Relaxed surfaces of CuGaBe2Te4 (I-42m)

Miller indices refer to the conventional cell with roughly a = 5.8 Å, c = 11.5 Å. A slab's termination, or an adsorbate's site, needn't be the most stable one. Unless it was free, the lattice is the bulk crystal's, which may come from another functional.

A (110) slab (6 Be, 3 Cu, 3 Ga and 12 Te atoms), relaxed in r2SCAN+rVV10 with the first 8 atoms held:
24
Lattice="7.1244 0 0 -2.377 6.7162 0 0 0 24.5874" pbc="T T F"
Cu 0 0 11.242
Te -0.106 2.536 11.242
Ga 2.374 3.358 11.242
Te 2.321 5.97 11.242
Be 3.562 0 13.298
Te 3.64 2.463 13.345
Be -1.189 3.358 13.298
Te -1.111 5.821 13.252
Te -0.171 2.687 7.017
Te 2.157 5.981 7.017
Ga 6.773 0.248 7.665
Cu 2.041 3.593 7.675
Te 3.661 2.448 9.152
Be -1.165 3.334 9.154
Te -1.079 5.799 9.236
Be 1.215 6.702 9.154
Te 0.004 2.629 15.319
Te 2.27 5.835 15.319
Ga 7.102 0.016 15.374
Cu 2.514 3.259 15.528
Be 3.278 0.308 16.885
Be 5.551 3.523 16.885
Te -1.179 5.869 17.531
Te 3.613 2.482 17.729

A (102) slab (10 Be, 5 Cu, 5 Ga and 20 Te atoms), relaxed in r2SCAN+rVV10:
40
Lattice="5.8157 0 0 0 16.4521 0 0 0 22.6683" pbc="T T F"
Te 4.472 1.913 6.853
Te 4.438 10.12 6.962
Te 4.247 14.515 7.109
Te 4.23 6.195 7.246
Cu 5.413 12.352 7.609
Be 5.508 16.389 7.745
Be 5.496 8.177 7.811
Ga 5.443 4.003 7.86
Cu 3.226 2.088 9.126
Ga 3.038 10.343 9.136
Te 1.639 0.007 9.165
Te 1.51 12.46 9.205
Be 3.035 14.405 9.182
Be 2.93 6.166 9.346
Te 1.525 8.154 9.286
Te 1.611 4.099 9.483
Be 0.108 12.369 11.207
Ga 0.176 0.003 11.334
Te 4.45 6.093 11.298
Cu 0.017 8.229 11.334
Te 4.443 14.333 11.269
Te 4.443 2.125 11.399
Te 4.45 10.365 11.37
Be 0.108 4.089 11.461
Te 1.611 12.359 13.185
Be 2.93 10.292 13.323
Te 1.525 8.304 13.382
Te 1.639 -0.001 13.504
Be 3.035 2.053 13.487
Te 1.51 3.998 13.463
Ga 3.038 6.115 13.532
Cu 3.226 14.37 13.543
Ga 5.443 12.455 14.808
Be 5.508 0.069 14.923
Be 5.496 8.281 14.857
Cu 5.413 4.106 15.059
Te 4.23 10.263 15.423
Te 4.247 1.943 15.559
Te 4.438 6.338 15.706
Te 4.472 14.545 15.815

A (101) slab (12 Be, 6 Cu, 6 Ga and 24 Te atoms), relaxed in r2SCAN+rVV10 with the first 22 atoms held:
48
Lattice="7.1244 0 0 -2.377 10.6184 0 0 0 29.8662" pbc="T T F"
Te 0.052 1.533 11.754
Te 2.426 6.842 11.754
Cu 4.751 1.061 12.332
Cu 0 6.37 12.332
Te 3.485 3.184 12.91
Te -1.266 8.493 12.91
Be 1.189 2.654 13.633
Be 3.562 7.963 13.633
Te 0.106 4.767 14.296
Te 2.48 10.076 14.296
Ga 4.751 4.246 14.933
Ga 0 9.556 14.933
Te 1.111 1.132 15.57
Te 3.485 6.441 15.57
Be 5.939 0.53 16.234
Be 1.189 5.839 16.234
Te 4.803 2.594 16.956
Te 0.052 7.904 16.956
Cu 2.377 2.122 17.534
Cu 4.751 7.432 17.534
Te 1.111 4.245 18.112
Te 3.485 9.554 18.112
Te 5.767 2.377 7.573
Te 1.144 7.351 7.582
Cu 6.808 0.244 7.866
Be -0.738 7.027 8.882
Be 3.869 1.876 8.962
Te 2.503 3.82 8.988
Te 4.887 8.904 9.166
Ga 2.314 8.348 9.61
Ga 0.077 3.134 9.665
Te 5.859 5.29 10.409
Te 1.125 10.614 10.366
Be 3.511 4.774 11.019
Be -1.187 10.108 11.07
Be 1.207 9.027 18.78
Be 5.969 3.688 18.864
Te 2.447 0.461 19.466
Te 4.763 5.794 19.497
Ga 7.05 0.069 20.188
Ga 2.307 5.117 20.264
Te 1.029 7.432 20.687
Be 3.542 2.016 20.907
Te 5.91 2.306 20.893
Be -1.35 7.324 20.99
Cu 2.754 8.45 22.004
Te 2.385 3.551 22.243
Te 5.024 9.128 22.333

A (111) slab (12 Be, 6 Cu, 6 Ga and 24 Te atoms), relaxed in r2SCAN+rVV10 with the first 20 atoms held:
48
Lattice="8.2246 0 0 -4.1123 12.3408 0 0 0 25.4391" pbc="T T F"
Be 2.056 2.057 10.555
Be 6.168 2.057 10.555
Te -2.01 9.509 11.007
Te 2.01 9.509 11.007
Cu 0 10.97 11.524
Ga 4.112 10.97 11.524
Te 4.112 6.277 11.997
Te 0 6.246 12.084
Be -2.056 7.543 12.493
Be 2.056 7.543 12.493
Te 2.01 2.653 12.946
Te 6.215 2.653 12.946
Cu 0 4.115 13.463
Ga 4.112 4.115 13.463
Te 0 11.763 13.935
Te 4.112 11.731 14.023
Be 2.056 0.687 14.432
Be 6.168 0.687 14.432
Te -2.103 8.138 14.885
Te 2.103 8.138 14.885
Te -2.113 10.64 7.022
Te 2.113 10.64 7.022
Te 0 7.504 8.035
Ga 0 11.639 8.021
Cu 4.112 11.709 8.047
Te 4.112 7.486 8.187
Be -2.064 8.746 8.621
Be 2.064 8.746 8.621
Te 2.086 3.905 9.005
Te 6.139 3.905 9.005
Ga 0 5.399 9.565
Cu 4.112 5.369 9.573
Te 0 0.802 10.063
Te 4.112 0.769 10.139
Ga 0 9.594 15.435
Cu 4.112 9.652 15.587
Be -1.955 5.979 15.807
Be 1.955 5.979 15.807
Te 0 4.714 16.069
Te 4.112 4.846 16.066
Te 1.966 1.205 16.816
Te 6.259 1.205 16.816
Cu 4.112 2.427 16.781
Be -2.129 11.329 17.654
Be 2.129 11.329 17.654
Te 0 10.13 17.982
Te 4.112 10.114 18.126
Ga 0 2.727 18.311
